Relaxed crystal structures

BiCuP2Se6 (R-3), relaxed in r2SCAN+rVV10:
{"group": "R-3", "cell": {"a": 6.569, "c": 40.47}, "sites": [["Bi", "6c", 0, 0, 0.0909], ["Cu", "6c", 0, 0, 0.3836], ["P", "6c", 0, 0, 0.2205], ["P", "6c", 0, 0, 0.2765], ["Se", "18f", 0.0059, 0.3544, 0.3723], ["Se", "18f", 0.0093, 0.6245, 0.1272]]}

TlInP2Se6 (R-3), relaxed in r2SCAN+rVV10:
{"group": "R-3", "cell": {"a": 6.783, "c": 42.012}, "sites": [["In", "6c", 0, 0, 0.0776], ["Tl", "6c", 0, 0, 0.4188], ["P", "6c", 0, 0, 0.2253], ["P", "6c", 0, 0, 0.2799], ["Se", "18f", 0.0084, 0.3805, 0.3699], ["Se", "18f", 0.9299, 0.6739, 0.1238]]}

Pb2P2Se6 (P21/c), relaxed in r2SCAN+rVV10:
{"group": "P2_1/n", "cell": {"a": 9.76, "b": 7.67, "c": 6.955, "beta": 91.56}, "sites": [["Pb", "4e", 0.2478, 0.3875, 0.9626], ["P", "4e", 0.0635, 0.3921, 0.4398], ["Se", "4e", 0.2659, 0.5028, 0.3905], ["Se", "4e", 0.9561, 0.2978, 0.1781], ["Se", "4e", 0.0559, 0.1921, 0.6641]]}

SrPbP2Se6 (Pc), relaxed in r2SCAN+rVV10:
{"group": "Pn", "cell": {"a": 9.772, "b": 7.746, "c": 6.968, "beta": 91.59}, "sites": [["Pb", "2a", 0.248, 0.1358, 0.963], ["Sr", "2a", 0.7481, 0.3588, 0.0364], ["P", "2a", 0.0602, 0.1429, 0.4374], ["P", "2a", 0.9332, 0.3569, 0.5568], ["Se", "2a", 0.2624, 0.2511, 0.3885], ["Se", "2a", 0.7302, 0.2464, 0.5986], ["Se", "2a", 0.9533, 0.0468, 0.177], ["Se", "2a", 0.0383, 0.4472, 0.8203], ["Se", "2a", 0.0517, 0.9465, 0.6627], ["Se", "2a", 0.9418, 0.5572, 0.3359]]}

BaPbP2Se6 (Pc), relaxed in r2SCAN+rVV10:
{"group": "Pn", "cell": {"a": 10.03, "b": 7.826, "c": 7.002, "beta": 91.27}, "sites": [["Pb", "2a", 0.248, 0.1307, 0.963], ["Ba", "2a", 0.7468, 0.3474, 0.0415], ["P", "2a", 0.0585, 0.1418, 0.4415], ["P", "2a", 0.9348, 0.3598, 0.5501], ["Se", "2a", 0.2576, 0.2408, 0.391], ["Se", "2a", 0.7335, 0.2533, 0.5739], ["Se", "2a", 0.9594, 0.0345, 0.1854], ["Se", "2a", 0.033, 0.44, 0.8183], ["Se", "2a", 0.0434, 0.959, 0.6766], ["Se", "2a", 0.9456, 0.5636, 0.3371]]}

CaPbP2Se6 (Pc), relaxed in r2SCAN+rVV10:
{"group": "Pn", "cell": {"a": 9.672, "b": 7.606, "c": 6.902, "beta": 91.9}, "sites": [["Pb", "2a", 0.248, 0.1392, 0.963], ["Ca", "2a", 0.7506, 0.365, 0.0368], ["P", "2a", 0.0614, 0.1433, 0.4378], ["P", "2a", 0.934, 0.3579, 0.5641], ["Se", "2a", 0.2646, 0.2595, 0.3905], ["Se", "2a", 0.7325, 0.244, 0.6235], ["Se", "2a", 0.9494, 0.0555, 0.1728], ["Se", "2a", 0.0452, 0.4599, 0.8219], ["Se", "2a", 0.0575, 0.9341, 0.6558], ["Se", "2a", 0.9377, 0.5534, 0.3317]]}

PbMgP2Se6 (R3), relaxed in r2SCAN+rVV10:
{"group": "R3", "cell": {"a": 6.67, "c": 20.302}, "sites": [["Mg", "3a", 0, 0, 0.1667], ["Pb", "3a", 0, 0, 0.8235], ["P", "3a", 0, 0, 0.4393], ["P", "3a", 0, 0, 0.5503], ["Se", "9b", 0.2761, 0.9501, 0.0748], ["Se", "9b", 0.6605, 0.9659, 0.2499]]}

SrSnP2Se6 (Pc), relaxed in r2SCAN+rVV10:
{"group": "Pn", "cell": {"a": 9.818, "b": 7.777, "c": 6.883, "beta": 91.33}, "sites": [["Sn", "2a", 0.24, 0.1355, 0.985], ["Sr", "2a", 0.78, 0.3603, 0.0595], ["P", "2a", 0.0964, 0.1439, 0.458], ["P", "2a", 0.966, 0.3555, 0.5733], ["Se", "2a", 0.2961, 0.2525, 0.4043], ["Se", "2a", 0.7647, 0.2435, 0.6173], ["Se", "2a", 0.9948, 0.0487, 0.1883], ["Se", "2a", 0.0708, 0.4421, 0.8432], ["Se", "2a", 0.0853, 0.9463, 0.6838], ["Se", "2a", 0.973, 0.5598, 0.3596]]}

SrPbP2Se6 (P21), relaxed in r2SCAN+rVV10:
{"group": "P2_1", "cell": {"a": 9.793, "b": 7.732, "c": 6.966, "beta": 91.62}, "sites": [["Pb", "2a", 0.9997, 0.3875, 0.7149], ["Sr", "2a", 0.502, 0.609, 0.7887], ["P", "2a", 0.8152, 0.3939, 0.1907], ["P", "2a", 0.6886, 0.6085, 0.3099], ["Se", "2a", 0.0166, 0.5051, 0.1416], ["Se", "2a", 0.4856, 0.5005, 0.3523], ["Se", "2a", 0.7088, 0.2997, 0.929], ["Se", "2a", 0.7938, 0.7012, 0.5722], ["Se", "2a", 0.8077, 0.1951, 0.4136], ["Se", "2a", 0.6975, 0.8068, 0.0866]]}

SrPbP2Se6 (P-1), relaxed in r2SCAN+rVV10:
{"group": "P-1", "cell": {"a": 9.774, "b": 7.743, "c": 6.973, "alpha": 90.13, "beta": 91.59, "gamma": 89.77}, "sites": [["Pb", "2i", 0.2484, 0.3881, 0.968], ["Sr", "2i", 0.2517, 0.891, 0.5381], ["P", "2i", 0.0636, 0.3927, 0.4404], ["P", "2i", 0.4367, 0.8929, 0.0596], ["Se", "2i", 0.2662, 0.4998, 0.3926], ["Se", "2i", 0.2342, 0.0049, 0.1029], ["Se", "2i", 0.9579, 0.3, 0.1781], ["Se", "2i", 0.5428, 0.7994, 0.3211], ["Se", "2i", 0.0547, 0.196, 0.6645], ["Se", "2i", 0.4443, 0.6926, 0.8385]]}

CaPbP2Se6 (P21), relaxed in r2SCAN+rVV10:
{"group": "P2_1", "cell": {"a": 9.704, "b": 7.592, "c": 6.893, "beta": 91.8}, "sites": [["Pb", "2a", 0.9955, 0.3875, 0.7095], ["Ca", "2a", 0.502, 0.6121, 0.7871], ["P", "2a", 0.8108, 0.3912, 0.1862], ["P", "2a", 0.6836, 0.6061, 0.3125], ["Se", "2a", 0.0148, 0.5015, 0.1374], ["Se", "2a", 0.4844, 0.4857, 0.3712], ["Se", "2a", 0.6979, 0.2984, 0.9248], ["Se", "2a", 0.7925, 0.7027, 0.5754], ["Se", "2a", 0.803, 0.187, 0.4094], ["Se", "2a", 0.6838, 0.8075, 0.0852]]}

BaPbP2Se6 (P-1), relaxed in r2SCAN+rVV10:
{"group": "P-1", "cell": {"a": 9.993, "b": 7.85, "c": 7.014, "alpha": 89.93, "beta": 91.05, "gamma": 89.35}, "sites": [["Pb", "2i", 0.2513, 0.3835, 0.9775], ["Ba", "2i", 0.2494, 0.8981, 0.5417], ["P", "2i", 0.0625, 0.3914, 0.446], ["P", "2i", 0.4385, 0.8909, 0.0536], ["Se", "2i", 0.2642, 0.4862, 0.4008], ["Se", "2i", 0.237, 1.0006, 0.0803], ["Se", "2i", 0.9672, 0.3045, 0.1798], ["Se", "2i", 0.5367, 0.7942, 0.3149], ["Se", "2i", 0.0478, 0.2061, 0.6775], ["Se", "2i", 0.4526, 0.6911, 0.8381]]}

TlLaP2Se6 (P21), relaxed in r2SCAN+rVV10:
{"group": "P2_1", "cell": {"a": 10.168, "b": 7.743, "c": 6.837, "beta": 90.57}, "sites": [["La", "2a", 0.004, 0.3875, 0.7086], ["Tl", "2a", 0.505, 0.5976, 0.8079], ["P", "2a", 0.8177, 0.3884, 0.1904], ["P", "2a", 0.6949, 0.6064, 0.3054], ["Se", "2a", 0.0163, 0.5012, 0.1508], ["Se", "2a", 0.4999, 0.5107, 0.3413], ["Se", "2a", 0.7369, 0.2942, 0.9157], ["Se", "2a", 0.8074, 0.6902, 0.5711], ["Se", "2a", 0.813, 0.1939, 0.4261], ["Se", "2a", 0.7245, 0.8081, 0.089]]}

SrSnP2Se6 (P21), relaxed in r2SCAN:
{"group": "P2_1", "cell": {"a": 9.825, "b": 7.911, "c": 7.003, "beta": 91.16}, "sites": [["Sn", "2a", 0.9934, 0.3875, 0.6911], ["Sr", "2a", 0.4995, 0.6583, 0.7902], ["P", "2a", 0.8167, 0.4494, 0.1912], ["P", "2a", 0.6863, 0.6583, 0.3058], ["Se", "2a", 0.0184, 0.5581, 0.1441], ["Se", "2a", 0.4863, 0.5478, 0.3533], ["Se", "2a", 0.7135, 0.3549, 0.9306], ["Se", "2a", 0.7938, 0.7443, 0.5645], ["Se", "2a", 0.8107, 0.2477, 0.4058], ["Se", "2a", 0.6938, 0.8516, 0.0837]]}

CaSnP2Se6 (P21), relaxed in r2SCAN+rVV10:
{"group": "P2_1", "cell": {"a": 9.69, "b": 7.571, "c": 6.85, "beta": 91.23}, "sites": [["Sn", "2a", 0.9732, 0.395, 0.7019], ["Ca", "2a", 0.5033, 0.6373, 0.7869], ["P", "2a", 0.814, 0.4217, 0.1856], ["P", "2a", 0.6834, 0.6355, 0.3103], ["Se", "2a", 0.0173, 0.532, 0.13], ["Se", "2a", 0.4847, 0.5111, 0.3712], ["Se", "2a", 0.7033, 0.3272, 0.92], ["Se", "2a", 0.7938, 0.7278, 0.5732], ["Se", "2a", 0.8067, 0.2104, 0.403], ["Se", "2a", 0.6811, 0.8352, 0.0807]]}
